Relaxed crystal structures

LuUB8 (Cmmm), relaxed in r2SCAN:
{"group": "Cmmm", "cell": {"a": 9.881, "b": 10.093, "c": 3.974}, "sites": [["Lu", "4i", 0, 0.1807, 0], ["U", "4g", 0.311, 0, 0], ["B", "4h", 0.0887, 0, 0.5], ["B", "4j", 0, 0.4139, 0.5], ["B", "8m", 0.25, 0.25, 0.2009], ["B", "8q", 0.1424, 0.3202, 0.5], ["B", "8q", 0.1806, 0.1424, 0.5]]}

YThB8 (Cmmm), relaxed in r2SCAN:
{"group": "Cmmm", "cell": {"a": 10.055, "b": 10.257, "c": 4.079}, "sites": [["Y", "4i", 0, 0.1815, 0], ["Th", "4g", 0.3137, 0, 0], ["B", "4h", 0.0891, 0, 0.5], ["B", "4j", 0, 0.4121, 0.5], ["B", "8m", 0.25, 0.25, 0.2018], ["B", "8q", 0.1425, 0.3173, 0.5], ["B", "8q", 0.1805, 0.1439, 0.5]]}

NpPuB8 (Cmmm), relaxed in r2SCAN:
{"group": "Cmmm", "cell": {"a": 10.077, "b": 10.07, "c": 4.045}, "sites": [["Np", "4i", 0, 0.185, 0], ["Pu", "4g", 0.3112, 0, 0], ["B", "4h", 0.088, 0, 0.5], ["B", "4j", 0, 0.4123, 0.5], ["B", "8m", 0.25, 0.25, 0.2019], ["B", "8q", 0.143, 0.3199, 0.5], ["B", "8q", 0.1817, 0.1423, 0.5]]}

GdYB8 (Cmmm), relaxed in r2SCAN:
{"group": "Cmmm", "cell": {"a": 10.043, "b": 10.094, "c": 4.031}, "sites": [["Y", "4i", 0, 0.1819, 0], ["Gd", "4g", 0.3174, 0, 0], ["B", "4h", 0.0876, 0, 0.5], ["B", "4j", 0, 0.4127, 0.5], ["B", "8m", 0.25, 0.25, 0.2033], ["B", "8q", 0.1428, 0.3183, 0.5], ["B", "8q", 0.1814, 0.1432, 0.5]]}

YHfB8 (Cmmm), relaxed in r2SCAN:
{"group": "Cmmm", "cell": {"a": 10.023, "b": 9.717, "c": 3.958}, "sites": [["Y", "4i", 0, 0.1836, 0], ["Hf", "4g", 0.329, 0, 0], ["B", "4h", 0.0846, 0, 0.5], ["B", "4j", 0, 0.4117, 0.5], ["B", "8m", 0.25, 0.25, 0.2012], ["B", "8q", 0.1439, 0.3216, 0.5], ["B", "8q", 0.1816, 0.1401, 0.5]]}

YPaB8 (Cmmm), relaxed in r2SCAN:
{"group": "Cmmm", "cell": {"a": 10.01, "b": 10.094, "c": 4.003}, "sites": [["Y", "4i", 0, 0.1841, 0], ["Pa", "4g", 0.3106, 0, 0], ["B", "4h", 0.089, 0, 0.5], ["B", "4j", 0, 0.4131, 0.5], ["B", "8m", 0.25, 0.25, 0.2007], ["B", "8q", 0.1434, 0.3211, 0.5], ["B", "8q", 0.1819, 0.1416, 0.5]]}

CeYB8 (Cmmm), relaxed in r2SCAN:
{"group": "Cmmm", "cell": {"a": 10.036, "b": 10.172, "c": 4.047}, "sites": [["Y", "4i", 0, 0.1826, 0], ["Ce", "4g", 0.3141, 0, 0], ["B", "4h", 0.0885, 0, 0.5], ["B", "4j", 0, 0.4129, 0.5], ["B", "8m", 0.25, 0.25, 0.2023], ["B", "8q", 0.1429, 0.3188, 0.5], ["B", "8q", 0.1815, 0.1431, 0.5]]}
